Relaxed surfaces of Ti3Al2O (P4132)

Miller indices refer to the conventional cell with roughly a = 6.9 Å. A slab's termination, or an adsorbate's site, needn't be the most stable one. Unless it was free, the lattice is the bulk crystal's, which may come from another functional.

A (111) slab (48 Al, 24 O and 72 Ti atoms), relaxed in r2SCAN:
144
Lattice="9.7368 0 0 0 16.8647 0 0 0 26.6251" pbc="T T F"
O 8.469 3.763 7.522
Ti 0.696 4.226 7.48
O 2.259 5.448 7.514
Ti 8.194 5.723 7.479
Ti 0.875 6.915 7.481
O 8.77 7.651 7.529
Ti 4.603 1.308 8.099
Ti 6.493 3.338 8.118
Ti 3.617 3.965 8.11
Ti 9.363 9.563 8.138
Ti 1.451 11.763 8.111
Ti 8.589 12.235 8.125
Al 1.834 1.793 8.346
Al 7.271 0.652 8.432
Al 5.58 5.995 8.395
Al 2.404 9.103 8.373
Al 6.654 10.243 8.446
Al 0.583 14.384 8.409
Al 0.005 0.002 8.922
Al 4.863 8.442 8.939
Ti 8.9 2.774 9.329
Ti 2.901 6.322 9.317
Ti 7.693 7.772 9.34
O 4.874 2.851 9.4
Ti 4.037 11.149 9.387
Ti 7.781 14.797 9.399
Ti 2.756 16.213 9.383
O 9.735 11.203 9.461
Al 4.851 14.052 9.648
Al 0.013 5.619 9.814
Al 1.708 3.729 10.117
Al 7.272 5.091 10.139
Al 0.791 8.03 10.138
Al 6.591 12.248 10.072
Al 2.411 13.463 10.054
Al 5.559 16.462 10.056
Ti 3.658 1.651 10.673
Ti 6.495 2.354 10.677
Ti 4.466 4.461 10.673
Ti 8.522 10.051 10.707
Ti 1.62 10.782 10.702
Ti 9.309 12.868 10.711
O 2.441 0.002 11.315
Ti 8.102 0.015 11.3
Ti 0.817 1.397 11.311
O 8.52 2.116 11.315
O 3.657 6.324 11.311
Ti 5.675 7.027 11.323
Ti 3.256 8.443 11.318
O 7.308 8.422 11.328
Ti 5.689 9.834 11.31
O 3.651 10.552 11.327
O 8.496 14.753 11.332
Ti 0.793 15.451 11.286
Ti 9.346 3.977 11.987
Ti 1.632 6.098 11.994
Ti 8.523 6.787 12.001
Ti 4.47 12.429 11.979
Ti 6.46 14.531 11.973
Ti 3.64 15.202 11.965
Al 5.569 0.392 12.511
Al 2.441 3.403 12.535
Al 6.598 4.619 12.541
Al 0.707 8.846 12.55
Al 7.287 11.838 12.523
Al 1.733 13.062 12.52
Al 4.871 2.801 12.965
Al 9.732 11.253 12.988
Ti 2.843 0.702 13.303
Ti 7.701 2.102 13.304
O 0.013 5.622 13.313
Ti 4.068 5.622 13.313
Ti 7.701 9.141 13.321
Ti 2.843 10.541 13.322
O 4.854 14.054 13.313
Ti 8.917 14.054 13.313
Al 9.732 16.855 13.637
Al 4.871 8.442 13.66
Al 0.707 2.397 14.075
Al 6.598 6.624 14.084
Al 2.441 7.84 14.091
Al 5.569 10.851 14.114
Al 1.733 15.045 14.105
Al 7.287 16.27 14.102
Ti 8.523 4.456 14.625
Ti 1.632 5.145 14.632
Ti 9.346 7.267 14.638
Ti 4.47 15.679 14.646
Ti 3.64 12.905 14.66
Ti 6.46 13.577 14.652
O 3.651 0.691 15.298
Ti 5.689 1.409 15.316
Ti 3.256 2.8 15.307
O 7.308 2.821 15.298
Ti 5.675 4.216 15.303
O 3.657 4.919 15.314
O 8.52 9.128 15.31
Ti 0.817 9.847 15.314
O 2.441 11.241 15.31
Ti 8.102 11.228 15.325
Ti 0.793 12.657 15.339
O 8.496 13.355 15.293
Ti 1.62 0.461 15.923
Ti 8.522 1.192 15.918
Ti 6.495 8.889 15.948
Ti 9.309 15.239 15.915
Ti 4.466 6.783 15.952
Ti 3.658 9.592 15.952
Al 0.791 3.213 16.487
Al 7.272 6.152 16.486
Al 1.708 7.514 16.508
Al 5.559 11.646 16.569
Al 2.411 14.645 16.571
Al 6.591 15.86 16.554
Al 0.013 5.624 16.811
Al 4.851 14.056 16.977
O 9.735 0.04 17.164
Ti 4.037 0.094 17.238
O 4.874 8.392 17.225
Ti 2.756 11.895 17.242
Ti 7.781 13.311 17.226
Ti 7.693 3.471 17.285
Ti 2.901 4.921 17.308
Ti 8.9 8.469 17.296
Al 4.863 2.801 17.687
Al 0.005 11.241 17.703
Al 6.654 1 18.179
Al 5.58 5.248 18.23
Al 7.271 10.591 18.193
Al 0.583 13.724 18.216
Al 2.404 2.14 18.252
Al 1.834 9.45 18.279
Ti 9.363 1.68 18.487
Ti 3.617 7.278 18.515
Ti 6.493 7.905 18.507
Ti 4.603 9.935 18.526
Ti 8.589 15.873 18.5
Ti 1.451 16.345 18.514
O 8.77 3.592 19.096
Ti 0.875 4.328 19.144
Ti 8.194 5.52 19.146
O 2.259 5.795 19.111
Ti 0.696 7.017 19.145
O 8.469 7.48 19.103
